Relaxed surfaces of BaCu2O4 (I41/a)

Miller indices refer to the conventional cell with roughly a = 6.2 Å, c = 9.8 Å. A slab's termination, or an adsorbate's site, needn't be the most stable one. Unless it was free, the lattice is the bulk crystal's, which may come from another functional.

A (314) slab (14 Ba, 28 Cu and 56 O atoms), relaxed in r2SCAN+U with the first 38 atoms held:
98
Lattice="6.4897 0 0 -0.4323 18.8789 0 0 0 26.2819" pbc="T T F"
Ba 1.622 1.041 11.321
O -0.08 7.646 11.332
O 5.472 1.509 11.45
O 1.622 3.786 11.679
Cu 1.514 6.802 11.702
O 1.407 9.818 11.724
Cu 1.298 16.241 11.702
O 4.047 12.095 11.953
O 3.109 5.958 12.071
Ba 1.406 12.563 12.082
O 2.288 17.673 12.299
Cu 0 4.164 12.462
Cu 3.245 4.164 12.462
O 3.77 9.534 12.624
Ba 4.651 14.645 12.842
O 3.381 2.371 12.853
O 2.011 15.113 12.971
Cu 4.975 1.527 13.222
O 4.868 4.543 13.245
Cu 4.759 10.966 13.222
O 4.65 17.39 13.199
O 1.018 6.82 13.474
O 0.08 0.683 13.591
Ba 4.867 7.288 13.602
O 5.748 12.398 13.82
Cu -0.216 17.768 13.982
Cu 3.029 17.768 13.982
O 0.741 4.26 14.145
Ba 1.622 9.37 14.363
O -0.08 15.975 14.374
O 5.472 9.838 14.491
Cu 1.73 5.691 14.743
O 1.622 12.115 14.72
Cu 1.514 15.131 14.743
O 1.407 18.147 14.766
O 4.479 1.545 14.994
Ba 1.839 2.013 15.123
O 3.109 14.287 15.112
O 0.253 6.67 8.1
O 1.313 1.802 8.18
O 5.995 17.942 8.194
Ba 1.074 11.591 8.27
Cu 6.268 0.907 8.366
Cu 3.056 2.03 8.366
O 5.268 12.85 8.613
O 1.065 14.156 8.618
Cu 0.923 17.059 8.787
O 3.923 3.635 8.902
Cu 1.27 7.859 8.862
Ba 1.208 4.407 9.008
O 2.521 16.298 8.97
O 4.521 1.133 9.077
O 2.176 9.365 9.251
Cu 2.722 14.522 9.351
Cu 5.979 14.302 9.538
Ba 4.647 6.479 9.721
O 2.881 12.741 9.747
O 2.072 6.685 9.966
O 4.637 9.123 10.131
O 4.349 14.933 10.125
Cu 4.863 2.649 10.165
Cu 4.572 12.128 10.175
Ba 4.359 17.629 10.396
O 6.187 11.262 10.464
O 0.557 17.43 10.516
O 5.709 4.156 10.773
Cu 3.024 9.508 10.919
Cu 6.27 9.464 10.923
O 0.265 14.858 11.126
O 2.731 7.068 15.312
Cu 0.006 12.441 15.527
Cu 3.251 12.481 15.512
O 3.667 17.777 15.684
O 3.338 10.69 15.921
Cu 5.259 0.251 16.147
Ba 5.125 4.279 16.069
O 2.326 4.505 16.077
O 5.254 7.313 16.306
Cu 4.964 9.88 16.263
O 4.88 12.814 16.311
O 0.932 15.304 16.455
O 0.221 9.34 16.783
Ba 4.775 15.515 16.793
O 6.264 1.683 16.86
Cu 0.331 7.543 17.149
O 0.86 12.618 17.189
O 0.36 5.75 17.348
O 5.577 17.945 17.27
Cu 2.13 5.7 17.459
Cu 3.855 7.523 17.468
Ba 1.565 17.713 17.46
O 0.906 1.431 17.567
Cu 1.678 14.163 17.607
O 3.863 5.748 17.818
O 4.213 9.287 17.815
O 2.013 7.498 18.166
Ba 1.968 10.408 18.179
O 2.608 15.379 18.403

A (213) slab (20 Ba, 40 Cu and 80 O atoms), relaxed in r2SCAN+U:
140
Lattice="12.9793 0 0 3.0287 13.6886 0 0 0 26.2859" pbc="T T F"
O 6.203 10.774 7.985
Ba 10.934 5.961 8.191
Ba 4.6 6.089 8.236
O 4.609 8.917 8.208
O 10.993 8.498 8.328
O 2.284 7.203 8.371
O 8.696 7.385 8.398
O 3.821 1.224 8.528
O 10.298 1.093 8.566
Cu 6.415 9.113 8.752
Cu 4.581 10.683 8.767
Cu 2.83 8.838 9.05
Cu 12.602 8.92 9.002
O 12.536 10.702 9.081
Cu 4.802 2.448 9.233
Cu 11.257 2.354 9.244
Cu 9.459 8.941 9.152
O 5.66 4.015 9.45
O 12.841 7.153 9.432
O 12.121 3.916 9.462
O 6.366 7.456 9.514
O 14.197 9.601 9.47
O 4.467 12.352 9.464
O 7.88 9.706 9.622
Ba 7.745 12.534 9.551
Ba 14.328 12.51 9.559
O 10.212 12.326 9.873
Cu 1.555 6.706 9.986
Cu 8.021 6.841 10.027
Ba 8.088 1.09 10.14
Ba 1.706 1.294 10.138
O 8.11 3.84 10.329
O 1.63 3.973 10.298
O 3.503 10.248 10.254
O 9.622 6.015 10.445
O 12.047 1.318 10.464
O 5.463 1.398 10.524
O 3.22 6.054 10.452
O 10.176 9.739 10.648
Cu 11.164 11.265 10.977
Cu 3.265 4.334 11.107
Cu 6.51 4.342 11.076
Cu 9.732 4.271 11.086
Cu 12.974 4.336 11.071
Cu 4.719 11.452 11.097
O 12.281 12.725 11.333
O 5.771 12.849 11.585
O 9.907 2.498 11.662
O 3.335 2.589 11.742
O 13.964 6.976 11.738
O 11.35 4.75 11.841
O 7.425 6.973 11.769
Ba 4.861 7.58 11.846
Ba 11.339 7.56 11.808
O 4.895 4.787 11.856
Cu 4.919 1.743 12.241
Cu 11.517 1.698 12.169
O 14.65 12.504 12.245
Ba 14.564 9.706 12.263
Ba 8.06 9.754 12.346
O 5.323 10.238 12.346
O 12.023 10.231 12.301
O 8.066 12.5 12.476
O 13.152 0.976 12.587
O 6.546 1.002 12.66
O 7.292 4.542 12.74
O 13.75 4.554 12.741
Cu 12.996 12.887 13.01
Cu 1.73 6.079 13.143
Cu 8.22 6.079 13.143
Cu 3.245 12.923 13.143
Cu 9.735 12.923 13.143
Cu 6.473 12.959 13.276
O 2.69 7.603 13.545
O 9.148 7.615 13.546
O 9.894 11.156 13.626
O 3.288 11.181 13.699
O 11.403 13.346 13.809
O 11.117 1.919 13.939
Ba 8.38 2.403 13.94
O 4.417 1.926 13.985
Ba 1.876 2.452 14.023
Cu 11.521 10.414 14.045
O 4.819 13.341 14.041
Cu 4.923 10.459 14.117
Ba 11.579 4.577 14.44
O 5.09 7.407 14.445
O 11.546 7.37 14.429
Ba 5.102 4.597 14.478
O 2.476 5.181 14.548
O 9.016 5.184 14.517
O 13.106 9.568 14.544
O 6.533 9.659 14.623
O 13.698 12.997 14.701
O 7.188 13.121 14.953
Cu 11.721 0.705 15.188
Cu 3.466 7.821 15.215
Cu 9.93 7.815 15.21
Cu 13.176 7.823 15.179
Cu 6.709 7.886 15.2
Cu 5.277 0.892 15.309
O 6.264 2.419 15.638
O 6.819 6.142 15.841
O 13.221 6.103 15.834
O 4.393 10.84 15.821
O 10.977 10.759 15.762
O 12.937 1.909 16.032
O 1.831 8.184 15.988
O 8.33 8.317 15.957
Ba 14.734 10.863 16.148
Ba 8.352 11.067 16.146
Cu 8.419 5.316 16.258
Cu 1.906 5.451 16.3
O 9.257 13.519 16.413
O 8.56 2.451 16.664
Ba 5.141 13.336 16.726
Ba 11.724 13.312 16.735
O 2.243 2.557 16.816
O 10.075 4.701 16.772
O 10.781 8.142 16.836
O 4.319 8.241 16.824
O 15.002 13.494 16.822
O 3.6 5.004 16.854
Cu 5.183 9.803 17.042
Cu 6.981 3.216 17.134
Cu 11.639 9.709 17.053
O 3.904 1.456 17.204
Cu 13.61 3.319 17.236
Cu 3.838 3.237 17.284
Cu 11.859 1.474 17.519
Cu 10.026 3.044 17.534
O 6.143 11.064 17.719
O 12.619 10.933 17.758
O 7.744 4.772 17.888
O 1.177 4.955 17.915
O 5.447 3.659 17.958
Ba 11.84 6.068 18.05
O 11.832 3.24 18.078
Ba 5.506 6.197 18.095
O 10.237 1.383 18.301

A (111) slab (12 Ba, 24 Cu and 48 O atoms), relaxed in r2SCAN+U with the first 33 atoms held:
84
Lattice="8.8668 0 0 -4.4334 10.4641 0 0 0 28.1604" pbc="T T F"
O 0.667 3.109 11.916
O 0.624 5.648 12.081
Cu 2.217 2.146 12.155
Cu 0 7.379 12.155
O -0.624 9.109 12.229
O 3.767 1.184 12.394
Ba 3.325 5.836 12.657
O 6.026 5.273 12.882
O 1.55 7.812 13.047
Cu 0 4.293 13.159
Cu 2.217 9.525 13.159
O 7.317 0.774 13.271
O 2.841 3.312 13.436
Ba 5.542 2.75 13.661
O 5.1 7.402 13.924
O -3.809 9.941 14.089
Cu 0 1.207 14.163
O -0.624 2.938 14.237
Cu -2.217 6.439 14.163
O -0.667 5.477 14.402
Ba -1.108 10.129 14.665
O 1.592 9.566 14.89
O 1.55 1.641 15.055
Cu 2.217 3.354 15.167
Cu 4.433 8.586 15.167
O 2.883 5.067 15.279
O -1.592 7.605 15.444
Ba 1.108 7.043 15.669
O 5.1 1.231 15.932
O 5.058 3.769 16.097
Cu 6.65 0.268 16.171
Cu 4.433 5.5 16.171
O 3.809 7.231 16.245
O 5.144 5.159 7.967
O -0.948 3.096 8.382
Cu 6.61 4.218 8.362
Ba -0.778 7.78 8.616
O 1.59 6.948 9.129
Cu 4.295 6.035 9.232
O -2.215 9.668 9.181
O 2.989 2.598 9.254
Cu 2.584 0.88 9.443
O -1.486 5.367 9.5
Ba 1.115 4.452 9.564
O 5.015 1.275 10
O 0.755 9.236 9.981
Cu 4.503 3.034 10.142
O 3.804 4.71 10.342
Cu 2.23 8.213 10.265
O 3.851 7.351 10.357
Ba 7.652 1.434 10.451
O 1.49 1.053 10.87
O 6.09 3.487 11.012
Cu -2.17 5.243 11.193
Cu 0.035 10.432 11.172
O -1.552 6.966 11.274
O 2.901 9.454 11.458
Ba -3.294 8.942 11.6
O 3.775 9.761 16.432
Ba -1.143 3.945 16.637
O 1.574 3.405 16.876
Cu 4.436 2.44 17.174
O 5.951 5.932 17.159
Cu -2.136 7.619 17.208
O -1.587 9.394 17.286
O 7.358 1.362 17.445
Ba 1.271 1.029 17.856
O 0.588 5.421 17.992
Cu 2.246 4.637 18.095
O 0.521 8.029 18.167
Cu -0.056 9.77 18.206
O 3.978 1.118 18.38
O 3.759 3.637 18.378
Ba 3.218 8.299 18.636
Cu 6.33 1.426 18.951
Cu -0.416 6.646 18.965
O -2.11 7.515 19.042
O 2.912 5.958 19.132
O 1.509 10.174 19.056
O 6.644 3.172 19.244
Ba 5.283 5.27 19.717
O 0.114 2.106 19.845
Cu -0.601 3.662 19.867
O -0.947 5.397 20.178
